Relaxed point defects in In2MgSb2Te (Cmc21)

Each is one defect in a periodic cell, named by the atoms that it adds and removes. Nearby atoms may have rearranged, and its site needn't be the most stable one. Unless it was free, the lattice is the bulk crystal's, which may come from another functional.

One interstitial H atom (HIn16Mg8Sb16Te8, charge +1), loosely relaxed in r2SCAN+rVV10:
49
Lattice="0 7.9303 -7.5446 0 7.9303 7.5446 13.8308 0 0" pbc="T T T"
Sb 4.687 6.522 -4.804
Sb 9.15 6.543 -4.766
Sb 11.621 10.561 -4.8
Te 13.817 6.509 -4.719
Te 7.011 10.518 -4.723
H 1.453 9.472 -4.558
In 2.428 5.21 -3.817
Mg 6.919 5.197 -3.755
In 11.386 5.174 -3.805
In 4.707 9.099 -3.754
In 9.41 9.153 -3.807
Mg 13.592 9.043 -3.633
Sb 4.753 1.349 -1.057
Sb 9.173 1.359 -1.008
Sb 11.589 5.34 -1.009
Sb 2.236 5.368 -1.026
Sb 4.73 9.285 -0.963
Sb 9.184 9.297 -1.013
Sb 11.583 13.262 -0.987
Te 0.016 1.369 -0.932
Te 6.923 5.333 -0.949
Te 0.03 9.309 -0.906
Sb 2.224 13.261 -0.928
Te 6.925 13.267 -0.941
In 2.462 2.705 -0.247
In 11.415 2.721 -0.058
In 4.517 14.612 -0.061
Mg 6.957 2.707 0.013
In 4.514 6.65 -0.037
In 9.337 6.68 -0.037
Mg 13.82 6.656 0.017
In 2.468 10.626 -0.022
Mg 6.971 10.643 0.021
In 11.415 10.646 -0.017
In 9.336 14.61 -0.017
Mg 13.806 14.6 0.025
Sb 2.662 2.766 2.616
Sb 4.643 6.489 2.769
Sb 9.112 6.554 2.759
Te 13.763 6.554 2.824
Sb 2.266 10.504 2.777
Te 6.941 10.5 2.818
Sb 11.611 10.495 2.777
In 4.534 9.142 3.689
In 9.349 9.161 3.736
Mg 6.906 5.211 3.809
In 11.345 5.219 3.77
In 2.314 5.334 3.834
Mg 0.021 9.184 3.795

One interstitial H atom (HIn16Mg8Sb16Te8, charge -1), relaxed in r2SCAN+rVV10:
49
Lattice="0 7.9303 -7.5446 0 7.9303 7.5446 13.8308 0 0" pbc="T T T"
Sb 9.159 6.548 -4.773
Sb 2.179 10.477 -4.766
Sb 11.551 10.531 -4.787
Te 13.809 6.522 -4.724
Sb 4.642 6.581 -4.747
Te 6.926 10.474 -4.619
In 2.408 5.179 -3.799
Mg 6.9 5.233 -3.795
In 11.398 5.202 -3.76
In 9.348 9.152 -3.756
Mg 13.753 9.155 -3.771
In 4.448 9.211 -3.73
Sb 2.23 5.36 -1.002
Te 6.918 5.465 -1.002
Sb 9.167 9.312 -0.956
Sb 2.136 13.279 -0.984
Sb 11.545 13.325 -0.965
Te 0.059 1.501 -0.858
Sb 8.939 1.524 -0.888
Sb 11.565 5.303 -0.95
Te 13.766 9.287 -0.947
Sb 4.641 9.409 -0.94
Te 6.9 13.266 -0.921
In 11.392 2.623 -0.081
In 4.47 6.76 -0.091
Mg 13.803 6.644 0.05
In 9.347 6.697 0.02
In 2.319 10.665 -0.008
Mg 6.936 10.653 0.035
In 11.386 10.696 0.031
In 4.431 14.544 -0.008
In 9.276 14.725 -0.042
Mg 13.768 14.743 -0.012
Mg 6.54 2.938 0.172
In 3.229 3.057 0.234
H 4.861 3.789 0.88
Sb 4.648 6.485 2.712
Sb 9.123 6.58 2.829
Sb 2.121 10.491 2.789
Te 6.839 10.514 2.827
Sb 11.528 10.496 2.84
Te 13.808 6.558 2.862
In 4.395 9.101 3.645
In 2.396 5.162 3.762
Mg 6.89 5.204 3.809
In 11.384 5.208 3.772
In 9.238 9.205 3.857
Mg 13.741 9.163 3.943
Sb 4.776 9.12 6.402

One interstitial H atom (HIn16Mg8Sb16Te8, atomic moments summing to 0.4 μB), loosely relaxed in r2SCAN+rVV10:
49
Lattice="0 7.9303 -7.5446 0 7.9303 7.5446 13.8308 0 0" pbc="T T T"
Sb 4.709 6.477 -4.806
Sb 9.157 6.553 -4.765
Sb 11.654 10.557 -4.811
Te 13.821 6.513 -4.717
Te 6.988 10.492 -4.693
H 1.455 9.722 -4.496
In 2.427 5.188 -3.83
In 11.389 5.183 -3.805
In 9.421 9.173 -3.821
Mg 6.942 5.19 -3.743
In 4.652 9.046 -3.718
Mg 13.699 9.085 -3.691
Sb 4.746 1.356 -1.066
Te 13.776 1.325 -0.97
Sb 9.119 1.367 -0.988
Sb 2.248 5.332 -1.038
Sb 11.593 5.338 -1.006
Sb 9.182 9.29 -1.022
Sb 11.585 13.254 -0.997
Te 6.931 5.334 -0.938
Te 0.017 9.31 -0.939
Sb 4.718 9.273 -0.93
Sb 2.231 13.271 -0.915
Te 6.926 13.261 -0.944
In 2.413 2.656 -0.231
In 11.384 2.714 -0.065
In 4.523 14.625 -0.053
In 4.502 6.628 -0.018
Mg 0.014 6.653 -0.018
In 9.348 6.684 -0.021
In 2.451 10.632 -0.015
Mg 6.966 10.637 0.018
In 11.407 10.64 -0.01
In 9.34 14.609 -0.022
Mg 13.801 14.585 0.036
Mg 6.9 2.723 0.058
Sb 2.799 2.84 2.572
Sb 4.637 6.46 2.777
Sb 9.103 6.553 2.776
Te 13.748 6.568 2.791
Sb 2.28 10.484 2.783
Te 6.958 10.515 2.81
Sb 11.613 10.502 2.786
In 4.559 9.108 3.678
Mg 6.891 5.188 3.802
In 11.352 5.216 3.751
In 2.288 5.313 3.833
Mg 0.02 9.182 3.776
In 9.348 9.165 3.752
